Relaxed surfaces of Hf4ZrC4 (I4/m)

Miller indices refer to the conventional cell with roughly a = 7.4 Å, c = 4.6 Å. A slab's termination, or an adsorbate's site, needn't be the most stable one. Unless it was free, the lattice is the bulk crystal's, which may come from another functional.

A (001) slab (20 C, 20 Hf and 5 Zr atoms), relaxed in r2SCAN:
45
Lattice="7.398 0 0 0 7.398 0 0 0 24.2362" pbc="T T F"
Zr 0 0 7.473
C 5.174 0.734 7.487
C 0.734 2.224 7.487
C 6.664 5.174 7.487
C 2.224 6.664 7.487
Hf 2.889 1.374 7.594
Hf 6.024 2.889 7.594
Hf 1.374 4.509 7.594
Hf 4.509 6.024 7.594
Hf 5.093 0.807 9.836
C 2.946 1.461 9.78
Hf 0.807 2.305 9.836
C 5.937 2.946 9.78
Zr 3.699 3.699 9.825
C 1.461 4.452 9.78
Hf 6.591 5.093 9.836
C 4.452 5.937 9.78
Hf 2.305 6.591 9.836
Zr 0 0 12.118
C 5.167 0.742 12.118
Hf 2.891 1.392 12.118
C 0.742 2.231 12.118
Hf 6.006 2.891 12.118
Hf 1.392 4.507 12.118
C 6.656 5.167 12.118
Hf 4.507 6.006 12.118
C 2.231 6.656 12.118
Hf 5.093 0.807 14.4
Hf 0.807 2.305 14.4
Zr 3.699 3.699 14.411
Hf 6.591 5.093 14.4
Hf 2.305 6.591 14.4
C 2.946 1.461 14.457
C 5.937 2.946 14.457
C 1.461 4.452 14.457
C 4.452 5.937 14.457
Hf 2.889 1.374 16.642
Hf 6.024 2.889 16.642
Hf 1.374 4.509 16.642
Hf 4.509 6.024 16.642
C 5.174 0.734 16.749
C 0.734 2.224 16.749
C 6.664 5.174 16.749
C 2.224 6.664 16.749
Zr 0 0 16.764

A (310) slab (20 C, 20 Hf and 5 Zr atoms), relaxed in r2SCAN:
45
Lattice="4.6181 0 0 2.309 11.6973 0 0 0 24.592" pbc="T T F"
C 0 0.001 7.59
C 4.618 4.646 7.632
C 2.309 7.024 7.618
Hf 2.309 9.303 7.605
C 4.618 9.359 7.632
Zr 4.618 2.331 7.69
Hf 2.309 4.83 7.691
Hf 4.618 11.542 7.739
Hf 4.618 7.062 7.782
Hf 4.618 0.098 9.932
C 4.618 2.327 9.902
C 2.309 4.694 9.936
Hf 4.618 4.653 9.88
C 4.618 11.669 9.93
Hf 2.309 6.927 10.032
C 4.618 7.03 9.962
Zr 4.618 9.343 9.998
Hf 2.309 2.387 10.056
Hf 4.618 11.654 12.175
C 4.618 0.006 12.273
Hf 4.618 2.223 12.307
C 2.309 2.351 12.276
Zr 2.309 4.679 12.296
C 2.309 7.007 12.316
Hf 4.618 7.135 12.285
C 4.618 9.351 12.319
Hf 2.309 9.401 12.417
Hf 2.309 6.971 14.536
Zr 4.618 0.015 14.594
C 4.618 2.328 14.63
Hf 2.309 2.43 14.56
C 2.309 4.664 14.656
Hf 4.618 4.704 14.712
C 4.618 7.03 14.69
Hf 4.618 9.26 14.66
C 2.309 9.386 14.662
Hf 4.618 2.295 16.81
Hf 2.309 4.528 16.901
Zr 4.618 7.026 16.902
Hf 2.309 9.513 16.853
C 0 -0.001 16.96
Hf 2.309 0.055 16.987
C 2.309 2.334 16.974
C 4.618 4.712 16.96
C 4.618 9.357 17.002
